Relaxed structures: Pna21 ZnGeN2(100) on 4H SiC(10-10)

2 cells of ZnGeN2(100) on 2 of SiC(10-10), with [010] along [1-210]; the film is strained by −2.9% and −4.2% in the plane and +2.6% along its normal. The learned potential PET-MAD placed the film on the substrate, for up to three pairs of terminations. DFT then relaxed up to 6 Å on each side of the interface, with the rest of the substrate held and the rest of the film rigid, and the same atoms of each slab alone.

The interface (56 C, 28 Ge, 56 N, 56 Si and 28 Zn atoms), relaxed in r2SCAN+rVV10:
224
Lattice="6.1479 0 0 0 10.0628 0 0 0 50.4" pbc="T T F"
C 1.536 0.694 6.713
C 4.61 0.694 6.713
Si 1.536 2.399 6.774
Si 4.61 2.399 6.774
C 3.072 3.258 7.331
C 6.146 3.258 7.331
Si 3.072 9.985 7.322
Si 6.146 9.985 7.322
Si 3.072 5.066 7.628
Si 6.146 5.066 7.628
C 3.071 8.194 7.559
C 6.146 8.194 7.559
Si 1.535 7.62 8.293
Si 4.609 7.62 8.293
C 1.536 5.689 8.365
C 4.61 5.689 8.365
C 3.073 0.627 9.239
C 6.147 0.627 9.239
Si 0 2.467 9.274
Si 3.074 2.467 9.274
Si 1.536 0.002 10.11
Si 4.61 0.002 10.11
C 1.536 3.169 10.098
C 4.61 3.169 10.098
C 1.536 8.179 10.147
C 4.61 8.179 10.147
Si 1.537 5.047 10.17
Si 4.611 5.047 10.17
C 3.073 5.664 11.015
C 6.147 5.664 11.015
Si 0 7.579 11.008
Si 3.074 7.579 11.008
C 1.537 0.625 11.904
C 4.611 0.625 11.904
Si 1.537 2.516 11.904
Si 4.611 2.516 11.904
Si 0 0.001 12.791
Si 3.074 0.001 12.791
C 0 3.147 12.791
C 3.074 3.147 12.791
Si 0 5.033 12.791
Si 3.074 5.033 12.791
C 0 8.178 12.791
C 3.074 8.178 12.791
C 1.537 5.656 13.679
C 4.611 5.656 13.679
Si 1.537 7.548 13.679
Si 4.611 7.548 13.679
C 0 0.625 14.566
C 3.074 0.625 14.566
Si 0 2.516 14.566
Si 3.074 2.516 14.566
Si 1.537 0.001 15.454
Si 4.611 0.001 15.454
C 1.537 3.147 15.454
C 4.611 3.147 15.454
Si 1.537 5.033 15.454
Si 4.611 5.033 15.454
C 1.537 8.178 15.454
C 4.611 8.178 15.454
C 0 5.656 16.341
C 3.074 5.656 16.341
Si 0 7.548 16.341
Si 3.074 7.548 16.341
C 1.537 0.625 17.228
C 4.611 0.625 17.228
Si 1.537 2.516 17.228
Si 4.611 2.516 17.228
Si 0 0.001 18.116
Si 3.074 0.001 18.116
C 0 3.147 18.116
C 3.074 3.147 18.116
Si 0 5.033 18.116
Si 3.074 5.033 18.116
C 0 8.178 18.116
C 3.074 8.178 18.116
C 1.537 5.656 19.003
C 4.611 5.656 19.003
Si 1.537 7.548 19.003
Si 4.611 7.548 19.003
C 3.055 0.633 19.899
C 6.126 0.633 19.9
Si 3.053 2.525 19.939
Si 6.133 2.522 19.911
Si 1.513 0.018 20.783
Si 4.587 0.011 20.784
C 1.488 3.142 20.846
C 4.612 3.146 20.819
Si 1.544 5.023 20.765
Si 4.628 5.029 20.77
C 1.562 8.196 20.763
C 4.638 8.191 20.766
C 0.029 5.64 21.634
C 3.083 5.675 21.587
Si 0.039 7.533 21.623
Si 3.11 7.554 21.63
C 1.465 0.645 22.578
C 4.532 0.649 22.593
Si 1.439 2.524 22.728
Si 4.564 2.531 22.652
C 3.009 3.234 23.289
Si 0.007 5.06 23.437
Si 3.126 5.074 23.362
C 0.086 8.17 23.37
C 3.162 8.202 23.402
Si 6.078 10.025 23.407
Si 2.988 10.055 23.433
C 6.005 3.162 23.714
C 4.63 5.725 24.148
C 1.611 5.715 24.218
Si 1.645 7.558 24.228
Si 4.729 7.52 24.255
N 5.52 2.968 25.281
Ge 2.268 0.02 25.81
Zn 5.287 0.031 25.828
N 2.144 3.232 25.947
Zn 4.954 4.897 25.929
N 4.993 8.096 25.884
N 1.799 8.18 25.893
Ge 1.912 5.032 25.999
Ge 0.643 2.486 26.593
Zn 3.773 2.513 26.647
N 0.783 0.657 26.713
Ge 0.315 7.498 26.838
N 3.662 0.526 26.93
N 0.417 5.668 26.874
Zn 3.437 7.524 26.937
N 3.384 5.569 26.992
N 0.43 2.995 28.431
Zn 0.581 0.012 28.615
N 0.385 8.089 28.568
Ge 3.616 0.006 28.71
N 3.7 3.151 28.656
Zn 0.473 4.969 28.707
Ge 3.531 4.979 28.715
N 3.61 8.235 28.777
N 5.101 0.656 29.539
Ge 5.166 2.488 29.533
Zn 2.04 2.516 29.568
N 4.991 5.693 29.556
Zn 1.985 7.521 29.632
Ge 5.092 7.522 29.582
N 2.161 0.538 29.714
N 2.092 5.53 29.726
N 5.203 3.026 31.333
N 5.203 8.057 31.333
Zn 5.105 5.012 31.425
Zn 5.105 10.044 31.425
N 1.968 3.173 31.512
Ge 2.058 5.006 31.477
N 1.968 8.204 31.512
Ge 2.058 10.037 31.477
N 0.586 0.656 32.317
N 0.586 5.688 32.317
Ge 0.497 2.489 32.354
Zn 3.598 2.499 32.405
Ge 0.497 7.52 32.354
Zn 3.598 7.53 32.405
N 3.503 0.51 32.497
N 3.503 5.542 32.497
N 0.428 3.025 34.124
N 0.428 8.056 34.124
Zn 0.525 5.013 34.216
Zn 0.525 10.044 34.216
N 3.659 3.172 34.304
Ge 3.572 5.005 34.267
N 3.659 8.204 34.304
Ge 3.572 10.036 34.267
N 5.044 0.657 35.109
Ge 5.132 2.488 35.144
N 5.044 5.688 35.109
Ge 5.132 7.52 35.144
Zn 2.03 2.496 35.197
Zn 2.03 7.528 35.197
N 2.129 0.51 35.287
N 2.129 5.541 35.287
N 5.203 3.026 36.914
N 5.203 8.057 36.914
Zn 5.105 5.012 37.006
Zn 5.105 10.044 37.006
N 1.968 3.173 37.093
Ge 2.058 5.006 37.058
N 1.968 8.204 37.093
Ge 2.058 10.037 37.058
N 0.586 0.656 37.898
Ge 0.497 2.489 37.935
N 0.586 5.688 37.898
Ge 0.497 7.52 37.935
Zn 3.598 2.499 37.986
Zn 3.598 7.53 37.986
N 3.503 0.51 38.078
N 3.503 5.542 38.078
N 0.429 3.032 39.703
N 0.429 8.064 39.703
Zn 0.532 5.019 39.808
Zn 0.532 10.05 39.808
N 3.641 3.184 39.873
Ge 3.555 5.024 39.861
N 3.641 8.216 39.873
Ge 3.555 10.055 39.861
N 5.045 0.655 40.682
Zn 2.04 2.477 40.744
Ge 5.112 2.477 40.662
N 5.045 5.687 40.682
Zn 2.04 7.508 40.744
Ge 5.112 7.508 40.662
N 2.116 0.497 40.895
N 2.116 5.528 40.895
N 5.198 3.046 42.458
N 5.198 8.078 42.458
N 2.031 3.196 42.735
Zn 5.077 5.007 42.668
N 2.031 8.227 42.735
Zn 5.077 10.038 42.668
Ge 2.155 0.011 42.752
Ge 2.155 5.042 42.752
Ge 0.539 2.357 43.175
Ge 0.539 7.388 43.175
Zn 3.626 2.31 43.428
Zn 3.626 7.341 43.428
N 0.586 0.645 43.467
N 0.586 5.676 43.467
N 3.56 0.466 43.729
N 3.56 5.498 43.729

The strained slab of Pna21 ZnGeN2(100) alone (28 Ge, 56 N and 28 Zn atoms), relaxed in r2SCAN+rVV10:
112
Lattice="6.1479 0 0 0 10.0628 0 0 0 32" pbc="T T F"
N 5.149 2.993 6.963
N 5.149 8.024 6.963
N 1.987 3.169 7.24
N 1.987 8.2 7.24
Zn 5.081 4.845 7.268
Zn 5.081 9.877 7.268
Ge 2.026 4.886 7.514
Ge 2.026 9.917 7.514
Ge 0.411 2.536 7.938
Ge 0.411 7.568 7.938
N 0.533 0.691 7.985
Zn 3.64 2.505 8.034
N 0.533 5.723 7.986
Zn 3.64 7.536 8.034
N 3.513 0.545 8.251
N 3.513 5.577 8.251
N 0.454 3.023 9.806
N 0.454 8.054 9.806
N 3.673 3.18 10.028
Zn 0.529 5.002 9.958
Ge 3.603 4.999 10.038
N 3.673 8.211 10.028
Zn 0.529 10.034 9.958
Ge 3.603 10.03 10.038
N 5.075 0.677 10.83
Ge 5.166 2.515 10.839
N 5.075 5.709 10.83
Ge 5.166 7.547 10.839
Zn 2.035 2.512 10.891
Zn 2.035 7.544 10.891
N 2.14 0.524 11.002
N 2.14 5.556 11.002
N 5.218 3.034 12.626
N 5.218 8.066 12.626
Zn 5.12 5.021 12.718
Zn 5.12 10.052 12.718
N 1.984 3.181 12.806
Ge 2.074 5.014 12.77
N 1.984 8.213 12.806
Ge 2.074 10.045 12.77
N 0.602 0.665 13.611
Ge 0.513 2.497 13.647
N 0.602 5.696 13.611
Ge 0.513 7.528 13.647
Zn 3.613 2.507 13.698
Zn 3.613 7.538 13.698
N 3.518 0.518 13.79
N 3.518 5.55 13.79
N 0.444 3.033 15.418
N 0.444 8.065 15.418
Zn 0.54 5.021 15.509
Zn 0.54 10.053 15.509
N 3.675 3.18 15.597
Ge 3.587 5.013 15.56
N 3.675 8.212 15.597
Ge 3.587 10.045 15.56
N 5.059 0.665 16.402
Ge 5.147 2.497 16.437
N 5.059 5.696 16.402
Ge 5.147 7.528 16.437
Zn 2.046 2.505 16.49
Zn 2.046 7.536 16.49
N 2.144 0.518 16.581
N 2.144 5.55 16.581
N 5.218 3.034 18.207
N 5.218 8.066 18.207
Zn 5.12 5.021 18.299
Zn 5.12 10.052 18.299
N 1.984 3.181 18.387
Ge 2.074 5.014 18.351
N 1.984 8.213 18.387
Ge 2.074 10.045 18.351
N 0.602 0.665 19.192
Ge 0.513 2.497 19.228
N 0.602 5.696 19.192
Ge 0.513 7.528 19.228
Zn 3.613 2.507 19.279
Zn 3.613 7.538 19.279
N 3.518 0.518 19.371
N 3.518 5.55 19.371
N 0.444 3.041 20.996
N 0.444 8.072 20.996
Zn 0.548 5.027 21.102
Zn 0.548 10.059 21.102
Ge 3.571 0.001 21.154
N 3.657 3.193 21.166
Ge 3.571 5.032 21.154
N 3.657 8.224 21.166
N 5.061 0.664 21.975
Zn 2.055 2.485 22.037
Ge 5.127 2.485 21.955
N 5.061 5.695 21.975
Zn 2.055 7.517 22.037
Ge 5.127 7.516 21.955
N 2.131 0.505 22.188
N 2.131 5.537 22.188
N 5.214 3.055 23.751
N 5.214 8.086 23.751
Ge 2.171 0.019 24.045
N 2.047 3.204 24.028
Zn 5.092 5.015 23.962
Ge 2.171 5.05 24.045
N 2.047 8.236 24.028
Zn 5.092 10.046 23.962
Ge 0.554 2.365 24.468
Ge 0.554 7.397 24.468
Zn 3.642 2.318 24.721
Zn 3.642 7.35 24.721
N 0.601 0.653 24.761
N 0.601 5.685 24.761
N 3.575 0.474 25.022
N 3.575 5.506 25.022
